Relaxed structures: Im-3m K(100) on Fm-3m KF(100)

1 cell of K(100) on 2 of KF(100), with [010] along [001]; the film is strained by −0.5% and −0.5% in the plane and +1.5% along its normal. The learned potential PET-MAD placed the film on the substrate, for up to three pairs of terminations. DFT then relaxed up to 6 Å on each side of the interface, with the rest of the substrate held and the rest of the film rigid, and the same atoms of each slab alone.

The interface (F14K19), relaxed in r2SCAN+rVV10:
33
Lattice="3.7311 3.7311 0 -3.7311 3.7311 0 0 0 43.2" pbc="T T F"
K 0 0 6.832
K 0 3.731 6.832
F -1.866 5.595 6.854
F 1.865 5.595 6.854
F 0.004 0.005 9.466
K -1.856 1.873 9.478
F 0.004 3.736 9.466
K -1.856 5.604 9.478
K 0 0 12.122
F -1.866 1.866 12.122
F 1.866 1.866 12.122
K 0 3.731 12.122
F 0 0 14.76
K -1.866 1.866 14.76
K 1.866 1.866 14.76
F 0 3.731 14.76
K 0 0 17.399
F -1.866 1.866 17.399
F 1.866 1.866 17.399
K 0 3.731 17.399
K 1.866 1.87 19.995
F 0 0.005 20.052
K -1.865 1.871 20.096
F 0.001 3.736 20.052
F 1.865 1.874 22.504
K -0.003 0.011 22.712
K 0.002 3.741 22.712
F -1.866 1.88 22.916
K -1.869 1.902 25.625
K 1.857 1.919 28.307
K -1.878 1.929 31.128
K 1.854 1.924 33.817
K -1.877 1.928 36.507

The strained slab of Im-3m K(100) alone (K5), relaxed in r2SCAN+rVV10:
5
Lattice="3.7311 3.7311 0 -3.7311 3.7311 0 0 0 24" pbc="T T F"
K -1.852 1.938 6.605
K 1.857 1.936 9.372
K -1.887 1.939 12.016
K 1.845 1.934 14.705
K -1.886 1.938 17.395
